Crystal record: ScPd2In7 (I4/mmm)

The starting structure is a guess, made by putting other elements into another crystal's structure, and relaxing or resizing it with learned potentials.

The geometry is from r2SCAN (our DFT code, 500 eV cutoff) under symmetry constraints. Values from PBEsol (our DFT code) and the machine-learned potential SevenNet-0 follow a separate relaxation.

Computing times, on virtual CPUs of a shared AMD EPYC server
Method | k-points | One run
r2SCAN (our DFT code) | 7×7×7 | 83 s on 1 CPU
r2SCAN (VASP) | 7×7×7 | not given
PBEsol (our DFT code) | 7×7×7 | 57 s on 1 CPU
r2SCAN+SOC (our DFT code) | 7×7×7 | 93 s on 2 CPUs
HSE06 (our DFT code) | 7×7×7 | 57 s on 12 CPUs
SevenNet-0 | n/a | under 1 s on 1 CPU
One run is the wall time to compute the 10-atom cell from scratch, at fixed geometry with those k-points, plus any analysis of its bands, orbitals and charges, which differs between methods.

The density of states is a broadened average over interpolated bands, and can be 20% or more from the value at the Fermi level itself.

The crystal is tetragonal (I4/mmm). Its primitive cell in POSCAR format:
ScPd2In7
1.0
4.5544 0 0
0 4.5544 0
-2.2772 -2.2772 10.6615
Sc Pd In
1 2 7
Direct
0 0 0
0.1722 0.1722 0.3445
0.8278 0.8278 0.6555
0.5 0.5 0
0.25 0.75 0.5
0.75 0.25 0.5
0.1029 0.6029 0.2057
0.8971 0.3971 0.7943
0.6029 0.1029 0.2057
0.3971 0.8971 0.7943

At 0 K, PBEsol finds no imaginary vibration at the zone centre.

Property | r2SCAN | PBEsol | SevenNet-0
Formation energy (eV/atom) | −0.466 | −0.411 | −0.389
Volume per atom (Å³) | 22.11 | 21.65 | 22.92
Bulk modulus (GPa) | n/a | 80 | 63
Density of states at E_F (states/eV per atom) | 0.30 | 0.32 | n/a
Shear modulus (GPa) | n/a | 32 | 8
Debye temperature from elasticity (K) | n/a | 237 | 125
Highest phonon at Γ (cm⁻¹) | n/a | 192 | 139

It has no band gap in r2SCAN. It has none in HSE06 either.